Relaxed structures from a DFT study of an O vacancy holding one H in amorphous In-Ga-Zn oxide (In:Ga:Zn = 2:3:1)

They can include metastable forms and reference structures, such as a clean host or a free molecule. Learned potentials proposed many of the starting structures, and made any amorphous part.

A periodic cell (Ga36HIn24O101Zn12, charge +1), relaxed in r2SCAN:
174
Lattice="13.0269 0 0 0 13.0269 0 0 0 13.0269" pbc="T T T"
O 0.828 0.553 0.032
O 6.49 6.332 0.131
Ga 9.545 8.786 0.211
Ga 3.891 9.778 0.23
O 11.26 9.624 0.366
Ga 9.944 0.088 0.485
O 3.208 8.053 0.567
O 5.553 10.708 0.629
O 3.316 0.255 0.843
Ga 1.967 11.989 0.872
O 8.485 12.111 0.946
In 4.3 4.009 1.099
O 5.97 2.643 1.183
In 10.02 3.424 1.229
Ga 4.909 12.418 1.168
O 0.589 6.377 1.35
Zn 6.818 9.278 1.31
O 2.431 3.135 1.377
Ga 12.646 4.77 1.426
O 12.071 2.908 1.452
In 12.75 0.915 1.844
O 3.335 10.925 1.849
O 9.376 8.203 1.945
O 0.443 11.769 1.933
Ga 6.59 6.273 1.965
O 10.782 0.362 2.142
In 12.395 9.976 2.1
O 10.848 5.167 2.198
Zn 3.838 7.419 2.244
O 5.87 7.954 2.417
O 6.176 0.015 2.502
O 8.178 5.585 2.52
O 8.537 2.52 2.636
O 5.337 5.043 2.647
Ga 7.715 11.942 2.622
Ga 6.665 1.848 2.654
Ga 9.749 6.58 2.821
O 2.888 5.937 3.029
O 0.907 8.958 2.971
Ga 1.738 3.043 3.058
O 7.509 10.134 3.051
O 0.511 4.407 3.213
O 1.067 1.338 3.36
In 1.04 6.863 3.374
O 10.827 10.211 3.467
In 2.555 10.253 3.617
Ga 9.15 9.364 3.722
In 9.831 1.262 3.859
O 3.573 8.444 3.887
Ga 4.08 4.995 4.039
O 12.128 6.613 4.03
Zn 5.535 9.225 4.028
In 7.951 4.106 4.077
O 8.575 12.662 4.06
O 6.209 2.777 4.176
O 3.196 3.349 4.238
In 11.781 4.54 4.318
O 9.514 7.638 4.376
O 11.283 2.471 4.638
O 4.575 10.841 4.556
O 9.785 4.835 4.901
O 1.229 11.128 4.933
Zn 11.611 11.032 4.97
In 1.033 0.179 5.136
Zn 11.426 7.883 5.172
O 3.239 0.421 5.251
O 7.166 5.507 5.331
O 8.581 2.262 5.492
O 8.813 10.114 5.54
O 4.314 5.882 5.636
O 1.572 7.223 5.587
Ga 3.421 7.696 5.599
Ga 4.63 12.312 5.585
Ga 3.14 2.202 5.689
O 12.077 12.726 5.655
O 6.22 0.14 5.905
O 5.319 8.286 5.898
Zn 9.008 6.33 6
In 7.984 12.036 6.035
O 12.052 9.503 6.103
O 1.349 2.009 6.176
In 6.606 2.18 6.174
Ga 6.214 6.658 6.33
H 9.738 12.778 6.315
In 10.211 3.187 6.402
O 12.146 4.379 6.601
O 3.004 9.224 6.688
In 1.041 9.88 6.664
O 4.526 2.667 6.838
O 10.682 7.179 6.831
O 1.978 4.545 6.973
O 7.751 7.492 7.03
Ga 8.008 9.248 6.994
Ga 0.561 3.355 7.143
O 6.575 10.44 7.136
Ga 11.06 0.069 7.163
Ga 1.458 6.304 7.18
Ga 4.783 9.712 7.151
O 4.301 11.625 7.373
In 4.027 4.816 7.585
O 9.426 4.673 7.719
O 11.026 1.776 7.75
O 1.16 11.733 7.768
O 5.86 5.764 7.928
O 3.09 6.731 7.992
In 11.078 8.901 7.971
O 7.086 2.758 8.146
In 11.256 5.735 8.215
O 8.063 12.591 8.156
O 0.186 6.705 8.401
O 9.176 9.626 8.395
Ga 2.862 12.139 8.431
O 2.858 0.978 8.613
O 13.017 9.445 8.649
O 11.215 11.844 8.551
Zn 6.118 11.866 8.577
Ga 4.495 1.926 8.665
O 0.388 2.901 8.902
Ga 8.206 4.03 8.916
O 4.864 8.92 8.869
O 5.58 0.619 9.226
Ga 12.944 11.502 9.176
O 4.101 3.592 9.28
Zn 11.175 2.569 9.511
Ga 3.605 7.693 9.459
In 9.213 11.432 9.542
In 7.591 1.157 9.586
Ga 1.45 1.591 9.628
Ga 6.378 6.393 9.568
O 10.801 7.441 9.591
Ga 0.381 7.93 9.789
O 9.209 2.691 9.879
O 11.474 4.676 9.987
O 3.065 11.272 9.96
O 0.396 0.126 10.06
O 7.628 5.213 10.201
O 7.203 7.943 10.155
O 6.761 10.899 10.23
Zn 9.134 8.316 10.265
O 2.141 8.468 10.3
O 4.652 6.415 10.388
Ga 5.951 9.293 10.384
O 1.652 5.431 10.935
O 10.091 10.055 10.882
Ga 1.955 10.269 10.904
O 0.084 10.691 10.905
In 0.167 3.901 11.043
O 8.564 12.824 10.966
In 3.423 4.349 11.06
O 11.909 2.179 11.249
O 1.863 2.546 11.162
O 7.06 2.401 11.296
In 11.241 6.289 11.457
O 12.942 7.588 11.519
Ga 12.603 0.575 11.688
Ga 8.81 2.823 11.691
O 4.78 8.934 11.738
Ga 11.521 10.602 11.862
Zn 8.041 5.87 12.129
O 9.519 7.29 12.101
In 7.277 11.605 12.215
O 4.263 2.811 12.266
Zn 4.829 7.04 12.375
O 11.291 12.418 12.362
Ga 5.83 1.873 12.505
O 9.193 4.384 12.565
O 12.267 4.907 12.627
In 1.633 6.714 12.647
O 2.325 10.622 12.627
O 5.85 0.074 12.679
O 3.612 5.518 12.848
O 7.953 9.607 12.834
Zn 2.521 1.788 12.916
O 9.5 1.776 13.02

A periodic cell (Ga36HIn24O101Zn12, charge +1), relaxed in HSE06:
174
Lattice="13.0269 0 0 0 13.0269 0 0 0 13.0269" pbc="T T T"
O 0.826 0.562 0.053
O 6.502 6.354 0.144
Ga 9.543 8.784 0.211
Ga 3.867 9.76 0.244
O 11.257 9.631 0.354
Ga 9.961 0.102 0.492
O 3.199 8.017 0.555
O 5.515 10.711 0.651
O 3.326 0.196 0.848
Ga 1.97 11.941 0.898
O 8.498 12.13 0.925
In 4.311 3.991 1.09
Ga 4.954 12.438 1.129
O 5.978 2.642 1.167
In 10.015 3.425 1.22
Zn 6.81 9.311 1.319
O 12.053 2.907 1.44
O 2.472 3.102 1.402
Ga 12.619 4.77 1.43
O 0.592 6.354 1.35
In 12.749 0.922 1.845
O 9.396 8.2 1.938
O 3.261 10.835 1.861
O 0.419 11.762 1.917
Ga 6.575 6.282 1.974
O 10.787 0.384 2.148
In 12.381 9.976 2.087
O 10.829 5.165 2.204
Zn 3.823 7.412 2.25
O 5.859 7.966 2.427
O 6.204 0.035 2.471
Ga 6.679 1.866 2.645
O 8.542 2.542 2.634
O 5.302 5.059 2.633
O 8.155 5.604 2.55
Ga 7.742 11.961 2.605
Ga 9.734 6.581 2.817
O 2.864 5.94 3.044
O 0.858 8.946 2.989
O 7.558 10.159 3.02
Ga 1.74 3.038 3.062
O 0.49 4.375 3.199
O 1.056 1.336 3.36
In 1.028 6.858 3.373
O 10.842 10.226 3.47
In 2.52 10.22 3.638
Ga 9.168 9.381 3.716
In 9.822 1.286 3.854
O 3.542 8.427 3.904
Ga 4.059 4.997 4.04
Zn 5.482 9.205 4.041
In 7.958 4.116 4.094
O 12.148 6.581 4.051
O 8.571 12.695 4.051
O 6.225 2.783 4.172
O 3.186 3.35 4.25
In 11.782 4.53 4.326
O 9.539 7.655 4.364
O 11.264 2.478 4.645
O 4.555 10.836 4.559
O 9.79 4.839 4.906
Zn 11.665 11.022 4.972
O 1.232 11.133 4.951
In 1.047 0.187 5.13
Zn 11.441 7.869 5.172
O 3.244 0.427 5.258
O 7.172 5.523 5.331
O 8.574 2.289 5.487
O 8.786 10.132 5.528
O 4.312 5.869 5.639
O 1.576 7.183 5.594
Ga 3.406 7.678 5.618
Ga 4.624 12.303 5.589
Ga 3.145 2.205 5.698
O 12.111 12.723 5.67
O 6.219 0.134 5.889
O 5.295 8.276 5.912
Zn 9.01 6.352 5.986
In 7.988 12.047 6.017
O 12.075 9.49 6.108
O 1.357 2.007 6.18
In 6.607 2.168 6.166
Ga 6.216 6.662 6.332
H 9.748 12.799 6.284
In 10.203 3.197 6.403
O 12.155 4.37 6.605
O 2.986 9.216 6.693
In 1.042 9.899 6.691
O 4.531 2.665 6.843
O 10.692 7.169 6.834
O 1.987 4.53 7.009
O 7.749 7.516 7.006
Ga 8.003 9.269 6.991
Ga 11.071 0.09 7.146
O 6.559 10.437 7.137
Ga 0.565 3.346 7.151
Ga 1.459 6.286 7.189
Ga 4.768 9.709 7.158
O 4.287 11.622 7.373
In 4.033 4.821 7.595
O 11.011 1.789 7.741
O 9.446 4.667 7.735
O 1.171 11.724 7.799
O 5.854 5.779 7.928
O 3.09 6.724 7.993
In 11.082 8.882 7.96
O 7.116 2.757 8.125
O 8.072 12.585 8.132
In 11.266 5.732 8.215
O 0.191 6.704 8.404
O 9.2 9.642 8.368
O 11.225 11.884 8.548
Ga 2.87 12.147 8.45
O 2.86 0.983 8.636
O 12.997 9.446 8.647
Zn 6.131 11.858 8.58
Ga 4.491 1.93 8.664
O 0.383 2.886 8.904
Ga 8.215 4.031 8.918
O 4.849 8.934 8.879
O 5.597 0.631 9.192
Ga 12.938 11.517 9.185
O 4.107 3.596 9.286
Zn 11.176 2.576 9.507
Ga 3.604 7.694 9.453
In 9.247 11.449 9.504
In 7.6 1.16 9.559
Ga 1.444 1.593 9.643
Ga 6.377 6.401 9.568
O 10.806 7.446 9.585
Ga 0.383 7.939 9.78
O 9.209 2.695 9.884
O 11.489 4.695 9.99
O 3.061 11.297 9.983
O 0.403 0.126 10.081
O 7.201 7.954 10.141
O 7.622 5.215 10.192
O 6.74 10.896 10.242
Zn 9.138 8.333 10.263
O 2.139 8.488 10.265
O 4.656 6.432 10.381
Ga 5.937 9.291 10.397
O 10.089 10.083 10.865
Ga 1.952 10.273 10.9
O 0.076 10.689 10.897
O 8.565 12.82 10.914
O 1.649 5.401 10.975
In 0.149 3.898 11.064
In 3.401 4.304 11.07
O 11.919 2.177 11.242
O 1.851 2.547 11.176
O 7.062 2.387 11.277
In 11.261 6.312 11.445
O 12.967 7.576 11.51
Ga 12.614 0.583 11.702
Ga 8.802 2.816 11.69
O 4.785 8.93 11.761
Ga 11.514 10.616 11.856
Zn 8.046 5.875 12.129
O 9.534 7.296 12.091
In 7.316 11.611 12.186
O 4.258 2.773 12.264
Zn 4.832 7.024 12.367
O 11.298 12.428 12.366
Ga 5.84 1.871 12.488
O 9.153 4.366 12.584
O 12.238 4.917 12.63
O 2.312 10.604 12.622
O 5.886 0.071 12.654
In 1.635 6.69 12.66
O 3.634 5.48 12.834
O 7.962 9.627 12.841
Zn 2.526 1.757 12.937
O 9.504 1.777 13.014

A periodic cell (Ga36HIn24O101Zn12, net moment 1 μB), relaxed in r2SCAN:
174
Lattice="13.0269 0 0 0 13.0269 0 0 0 13.0269" pbc="T T T"
Ga 9.734 0.112 0.022
O 0.831 0.524 0.048
O 6.434 6.365 0.14
Ga 9.586 8.847 0.13
Ga 3.929 9.761 0.232
O 11.317 9.629 0.372
O 3.225 8.035 0.542
O 5.571 10.689 0.662
Ga 2.004 11.966 0.838
O 3.315 0.258 0.872
O 8.457 12.087 0.905
In 4.316 4.014 1.12
O 6.013 2.627 1.22
In 10.097 3.232 1.18
Ga 4.888 12.397 1.238
O 2.412 3.226 1.361
Ga 12.615 4.736 1.433
O 0.573 6.332 1.363
Zn 6.866 9.256 1.353
O 12.146 2.884 1.506
O 10.677 0.569 1.611
O 0.499 11.635 1.838
In 12.732 0.694 1.923
O 9.431 8.228 1.871
O 3.398 10.928 1.891
Ga 6.54 6.323 1.972
In 12.39 9.922 2.149
O 10.807 5.085 2.208
Zn 3.77 7.478 2.263
O 8.171 5.674 2.432
O 5.841 7.988 2.45
O 6.202 13.025 2.527
Ga 6.809 1.797 2.641
Ga 7.765 11.948 2.606
O 8.637 2.477 2.728
O 5.375 5.016 2.684
Ga 9.796 6.614 2.719
Ga 1.725 3.079 3.041
O 2.893 5.944 3.008
O 0.919 8.906 3.011
O 7.555 10.147 3.053
O 1.185 1.357 3.262
O 0.485 4.427 3.308
In 0.994 6.795 3.406
In 10.181 0.95 3.616
O 10.862 10.111 3.552
In 2.53 10.278 3.64
Ga 9.164 9.364 3.74
In 7.901 4.223 3.918
O 3.564 8.472 3.914
O 11.976 12.865 3.885
Ga 4.066 5.017 4.046
O 12.025 6.606 3.98
Zn 5.514 9.221 4.061
O 8.573 12.738 4.06
O 6.387 2.73 4.201
O 3.217 3.362 4.225
In 11.683 4.51 4.319
O 9.473 7.608 4.317
O 11.071 2.45 4.716
O 4.614 10.814 4.704
O 1.247 11.202 4.934
Zn 11.755 11.206 4.947
In 0.764 0.264 5.035
O 9.67 4.747 4.95
Zn 11.428 7.975 5.086
O 3.259 0.417 5.225
O 7.117 5.602 5.218
O 4.301 5.882 5.648
O 1.57 7.126 5.553
Ga 3.381 7.703 5.623
O 8.794 10.095 5.564
Ga 4.649 12.365 5.626
Ga 3.123 2.168 5.653
Zn 8.983 6.374 5.923
O 5.297 8.284 5.923
O 6.286 0.156 5.969
O 1.312 2.043 6.099
O 12.059 9.538 6.066
In 8.048 12.032 6.067
In 6.646 2.217 6.207
Ga 6.196 6.663 6.336
H 9.857 12.726 6.295
In 10.055 3.138 6.423
O 12.462 12.419 6.478
O 12.063 4.314 6.599
O 10.69 7.152 6.747
O 2.95 9.234 6.678
In 1.006 10.04 6.687
O 4.524 2.664 6.821
O 1.943 4.536 7.038
O 7.749 7.484 7.034
Ga 7.991 9.244 7.029
Ga 0.528 3.342 7.127
Ga 4.752 9.762 7.087
Ga 1.438 6.303 7.189
O 6.592 10.456 7.157
Ga 11.046 0.031 7.387
O 4.346 11.653 7.421
In 4.011 4.803 7.577
O 9.367 4.678 7.729
O 10.783 1.769 7.846
O 5.877 5.726 7.924
O 3.095 6.741 7.948
In 11.047 8.866 7.891
O 1.387 11.51 8.117
O 7.033 2.754 8.195
In 11.236 5.718 8.173
O 8.143 12.593 8.269
O 0.167 6.722 8.399
O 9.178 9.616 8.427
O 2.914 0.992 8.649
Zn 6.168 11.871 8.571
Ga 3.026 12.147 8.627
Ga 4.557 1.943 8.665
O 12.883 9.457 8.669
O 4.848 8.96 8.828
O 0.348 2.839 8.875
Ga 8.144 4.06 8.922
O 11.141 11.9 8.859
O 5.616 0.608 9.244
Ga 12.93 11.496 9.233
O 4.134 3.602 9.292
Ga 3.594 7.723 9.405
O 10.759 7.386 9.543
Ga 1.466 1.587 9.615
Zn 11.087 2.59 9.579
Ga 6.347 6.379 9.581
In 7.621 1.14 9.676
In 9.198 11.367 9.696
Ga 0.356 7.987 9.772
O 9.12 2.746 9.934
O 11.463 4.652 9.957
O 0.447 0.126 10.088
O 7.182 7.94 10.116
Zn 9.121 8.264 10.222
O 2.135 8.539 10.207
O 6.817 10.889 10.237
O 3.339 11.355 10.189
O 7.587 5.203 10.258
Ga 5.938 9.301 10.339
O 4.619 6.449 10.361
O 1.645 5.406 10.926
Ga 2.065 10.318 10.889
O 0.175 10.665 10.933
In 0.151 3.881 11.03
O 10.078 9.954 11.014
In 3.4 4.297 11.077
O 1.855 2.548 11.161
O 8.596 12.781 11.177
O 11.89 2.174 11.281
O 6.907 2.442 11.261
In 11.23 6.268 11.426
O 12.943 7.564 11.494
Ga 12.625 0.574 11.693
Ga 8.59 3.06 11.693
O 4.796 8.953 11.72
Ga 11.596 10.573 11.854
O 9.532 7.302 12.073
Zn 8.046 5.979 12.223
O 11.265 12.399 12.16
O 4.229 2.788 12.331
Zn 4.784 7.049 12.349
In 7.165 11.518 12.279
Ga 5.789 1.841 12.551
O 9.189 4.48 12.637
O 12.26 4.9 12.617
O 5.806 0.05 12.716
In 1.604 6.66 12.651
O 2.36 10.573 12.652
O 3.61 5.5 12.834
O 7.919 9.548 12.829
O 9.219 1.856 12.897
Zn 2.461 1.801 12.982

A periodic cell (Ga36HIn24O101Zn12, net moment 1 μB), relaxed in HSE06:
174
Lattice="13.0269 0 0 0 13.0269 0 0 0 13.0269" pbc="T T T"
Ga 9.743 0.083 0.036
O 0.797 0.457 0.093
O 6.455 6.427 0.149
Ga 9.565 8.805 0.108
Ga 3.938 9.756 0.196
O 11.287 9.611 0.305
O 3.231 8.03 0.53
O 5.559 10.681 0.664
Ga 1.998 11.956 0.814
O 3.311 0.232 0.856
O 8.432 12.1 0.905
In 4.325 3.999 1.096
O 5.99 2.601 1.226
In 10.055 3.263 1.209
Ga 4.89 12.388 1.238
O 0.6 6.246 1.337
O 2.435 3.209 1.366
Ga 12.577 4.703 1.422
Zn 6.86 9.261 1.358
O 12.09 2.856 1.524
O 10.694 0.445 1.643
O 9.491 8.205 1.848
O 3.401 10.916 1.903
O 0.579 11.523 1.931
In 12.724 0.675 1.956
Ga 6.516 6.323 1.974
In 12.242 9.925 2.092
O 10.793 5.088 2.231
Zn 3.772 7.546 2.289
O 8.139 5.685 2.474
O 5.818 7.993 2.466
O 6.195 13.017 2.534
Ga 7.77 11.949 2.612
Ga 6.793 1.795 2.656
O 8.626 2.468 2.721
O 5.329 5.03 2.653
Ga 9.771 6.609 2.718
O 0.712 8.811 2.928
Ga 1.73 3.058 3.035
O 2.894 6.026 3.05
O 7.581 10.146 3.032
O 1.188 1.339 3.261
O 0.47 4.382 3.292
In 0.961 6.727 3.389
In 2.174 10.239 3.395
O 10.814 10.186 3.541
In 10.174 0.923 3.616
Ga 9.157 9.386 3.787
In 7.92 4.212 3.939
O 3.48 8.649 3.887
O 11.994 12.88 3.895
Ga 4.047 5.029 4.04
O 12.053 6.534 4.046
Zn 5.468 9.255 4.039
O 8.562 12.737 4.073
O 6.4 2.739 4.209
O 3.208 3.371 4.216
In 11.679 4.469 4.327
O 9.505 7.624 4.308
O 11.022 2.438 4.713
O 1.255 11.207 4.927
In 0.758 0.265 5.045
O 9.676 4.742 4.962
Zn 11.76 11.206 4.962
Zn 11.454 7.934 5.107
O 4.954 10.766 5.09
O 3.322 0.433 5.195
O 7.121 5.566 5.241
O 1.583 7.152 5.529
Ga 3.143 2.174 5.642
O 4.285 5.88 5.636
Ga 3.369 7.775 5.576
O 8.78 10.103 5.572
Ga 4.701 12.436 5.705
Zn 8.982 6.379 5.921
O 5.276 8.247 5.87
O 6.332 0.235 6.021
O 1.337 2.031 6.097
O 12.098 9.522 6.05
In 8.016 12.024 6.094
In 6.663 2.28 6.228
Ga 6.179 6.657 6.309
H 9.84 12.704 6.3
In 10.053 3.138 6.435
O 12.448 12.434 6.474
O 12.072 4.282 6.598
O 2.965 9.254 6.697
In 1.044 10.047 6.678
O 4.524 2.676 6.832
O 10.691 7.15 6.764
Ga 4.809 9.862 6.927
O 1.943 4.544 7.018
O 7.733 7.496 6.995
Ga 0.549 3.334 7.129
Ga 8.009 9.245 7.05
Ga 1.458 6.316 7.154
O 6.665 10.488 7.239
Ga 11.031 0.029 7.392
O 4.372 11.731 7.487
In 4.005 4.825 7.574
O 10.766 1.764 7.846
O 9.408 4.67 7.758
O 5.866 5.738 7.906
In 11.082 8.861 7.881
O 3.085 6.735 7.953
O 1.386 11.53 8.097
O 7.08 2.78 8.203
In 11.267 5.713 8.167
O 8.162 12.621 8.295
O 0.186 6.724 8.37
O 9.229 9.617 8.408
O 12.904 9.457 8.649
Zn 6.154 11.896 8.624
O 2.905 1.005 8.68
Ga 4.536 1.957 8.674
Ga 3.016 12.159 8.651
O 4.863 9.033 8.759
O 0.359 2.83 8.872
Ga 8.177 4.074 8.95
O 11.15 11.909 8.864
Ga 12.937 11.497 9.217
O 5.629 0.663 9.267
O 4.109 3.622 9.29
Ga 3.627 7.793 9.33
Ga 6.348 6.404 9.548
O 10.8 7.391 9.534
Ga 1.45 1.583 9.637
Zn 11.094 2.598 9.572
In 7.635 1.158 9.674
Ga 0.39 7.983 9.744
In 9.192 11.377 9.683
O 9.13 2.76 9.969
O 11.492 4.664 9.955
O 0.458 0.108 10.109
O 7.192 7.965 10.061
O 7.578 5.23 10.246
Zn 9.138 8.264 10.187
O 2.154 8.561 10.165
O 3.284 11.403 10.231
O 4.633 6.522 10.321
Ga 5.931 9.312 10.285
O 6.816 10.898 10.261
Ga 2.047 10.309 10.891
O 0.16 10.649 10.913
O 1.623 5.352 10.997
O 10.055 9.958 10.975
In 0.124 3.865 11.073
In 3.374 4.262 11.082
O 1.83 2.526 11.195
O 8.601 12.774 11.183
O 11.916 2.147 11.264
O 6.93 2.408 11.293
In 11.277 6.302 11.4
O 13.001 7.548 11.473
Ga 12.622 0.547 11.701
Ga 8.602 3.013 11.731
O 4.808 8.975 11.694
Ga 11.569 10.566 11.799
O 9.545 7.28 12.035
Zn 8.038 5.97 12.196
O 11.266 12.377 12.159
O 4.231 2.769 12.32
Zn 4.808 7.055 12.304
In 7.171 11.515 12.279
Ga 5.782 1.818 12.552
O 12.156 4.87 12.622
O 5.804 0.032 12.723
O 9.079 4.44 12.716
In 1.647 6.653 12.663
O 2.343 10.547 12.658
O 3.653 5.485 12.801
O 7.923 9.55 12.84
O 9.313 1.84 12.908
Zn 2.466 1.78 12.991

A periodic cell (Ga36HIn24O101Zn12, charge -1), relaxed in r2SCAN:
174
Lattice="13.0269 0 0 0 13.0269 0 0 0 13.0269" pbc="T T T"
Ga 9.709 0.118 0.042
O 0.81 0.532 0.013
Ga 9.569 8.822 0.141
O 6.45 6.316 0.168
Ga 3.89 9.751 0.238
O 11.301 9.626 0.385
O 3.22 8.023 0.575
O 5.539 10.667 0.682
O 3.275 0.247 0.866
Ga 1.947 11.965 0.858
O 8.419 12.093 0.909
In 4.271 3.976 1.126
O 5.965 2.612 1.216
In 10.036 3.336 1.201
Ga 4.854 12.385 1.23
O 12.102 2.907 1.432
O 2.394 3.123 1.388
Ga 12.634 4.758 1.416
O 0.573 6.375 1.359
Zn 6.853 9.199 1.355
O 10.654 0.506 1.684
In 12.674 0.818 1.813
O 9.36 8.168 1.856
O 3.333 10.934 1.862
O 0.411 11.729 1.873
Ga 6.579 6.223 2.01
O 10.835 5.14 2.174
In 12.382 9.95 2.158
Zn 3.844 7.42 2.268
O 8.169 5.534 2.531
O 5.879 7.91 2.472
O 6.146 13.017 2.519
Ga 7.708 11.93 2.599
Ga 6.716 1.809 2.672
O 8.576 2.487 2.652
O 5.312 5.003 2.659
Ga 9.723 6.574 2.749
O 2.886 5.937 3.032
O 0.936 8.963 3.003
Ga 1.685 3.006 3.062
O 7.511 10.118 3.051
O 0.505 4.409 3.226
O 1.012 1.301 3.336
In 1.039 6.859 3.383
O 10.827 10.134 3.533
In 10.05 1.111 3.66
In 2.6 10.274 3.659
Ga 9.124 9.381 3.782
O 3.59 8.448 3.903
H 11.556 12.765 3.902
Ga 4.054 4.973 4.049
O 12.118 6.633 4.014
O 8.57 12.734 3.971
In 7.989 4.039 4.122
Zn 5.565 9.218 4.073
O 6.21 2.719 4.19
O 3.178 3.321 4.218
In 11.762 4.558 4.309
O 9.493 7.625 4.319
O 11.281 2.481 4.606
O 4.622 10.842 4.559
O 9.793 4.83 4.928
O 1.267 11.183 4.923
Zn 11.585 11.266 4.939
Zn 11.427 7.981 5.087
In 0.946 0.209 5.153
O 3.331 0.386 5.239
O 7.162 5.535 5.275
O 8.562 2.278 5.51
O 4.314 5.855 5.639
O 1.589 7.165 5.575
Ga 3.417 7.686 5.611
O 8.761 10.133 5.554
Ga 4.749 12.295 5.623
Ga 3.194 2.149 5.656
Zn 9.021 6.366 5.939
O 5.3 8.261 5.932
O 6.388 0.023 6.05
O 12.028 9.585 6.043
O 1.396 2.013 6.148
In 8.483 12.286 6.076
In 6.622 2.1 6.19
O 12.321 12.545 6.239
Ga 6.246 6.658 6.336
In 10.224 3.126 6.389
O 12.153 4.346 6.597
O 2.968 9.219 6.677
In 1.003 9.962 6.652
O 4.546 2.65 6.834
O 10.72 7.185 6.761
O 1.991 4.534 6.979
O 7.783 7.519 6.996
Ga 7.977 9.302 7.022
Ga 0.585 3.34 7.124
Ga 1.462 6.29 7.186
Ga 4.745 9.686 7.208
Ga 10.822 12.997 7.227
O 6.51 10.348 7.308
O 4.307 11.608 7.385
In 4.043 4.793 7.569
O 9.412 4.654 7.701
O 10.911 1.731 7.8
O 5.884 5.749 7.931
In 11.044 8.921 7.887
O 1.287 11.616 7.939
O 3.101 6.707 7.993
O 7.008 2.732 8.184
In 11.243 5.728 8.168
O 0.19 6.665 8.408
O 9.167 9.619 8.447
O 8.135 12.623 8.405
Zn 6.213 11.889 8.507
Ga 2.962 12.124 8.54
O 2.918 0.972 8.635
O 12.949 9.42 8.617
Ga 4.569 1.927 8.673
O 11.146 11.849 8.753
O 0.417 2.878 8.879
Ga 8.155 4.027 8.856
O 4.804 8.877 8.917
Ga 12.92 11.525 9.177
O 5.594 0.582 9.272
O 4.125 3.587 9.283
Zn 11.094 2.54 9.528
O 10.801 7.416 9.538
Ga 3.563 7.641 9.492
Ga 1.487 1.583 9.609
Ga 6.354 6.357 9.596
In 7.591 1.152 9.718
In 9.217 11.39 9.725
Ga 0.321 7.945 9.763
O 9.131 2.73 9.906
O 11.455 4.652 9.951
O 0.458 0.12 10.065
O 3.211 11.293 10.091
O 7.613 5.173 10.217
O 7.181 7.911 10.159
Zn 9.13 8.277 10.195
O 2.103 8.471 10.276
O 6.797 10.878 10.276
O 4.632 6.374 10.415
Ga 5.939 9.285 10.371
O 1.669 5.422 10.891
Ga 1.996 10.273 10.892
O 0.125 10.655 10.881
In 0.167 3.891 10.976
O 10.069 9.959 11.021
In 3.423 4.316 11.068
O 11.908 2.177 11.229
O 1.864 2.547 11.154
O 6.943 2.447 11.307
O 8.619 12.779 11.259
In 11.209 6.243 11.426
O 12.908 7.561 11.495
Ga 12.608 0.57 11.651
Ga 8.649 3.065 11.668
O 4.785 8.918 11.749
Ga 11.579 10.574 11.862
O 9.524 7.307 12.044
Zn 8.029 5.994 12.175
O 11.27 12.403 12.178
O 4.228 2.784 12.308
In 7.153 11.505 12.293
Zn 4.789 7.023 12.408
Ga 5.785 1.831 12.555
O 9.222 4.521 12.587
O 12.341 4.925 12.59
In 1.578 6.661 12.628
O 2.311 10.573 12.646
O 5.766 0.036 12.701
O 7.905 9.532 12.84
Zn 2.471 1.777 12.932
O 9.317 1.897 12.888
O 3.575 5.483 12.862
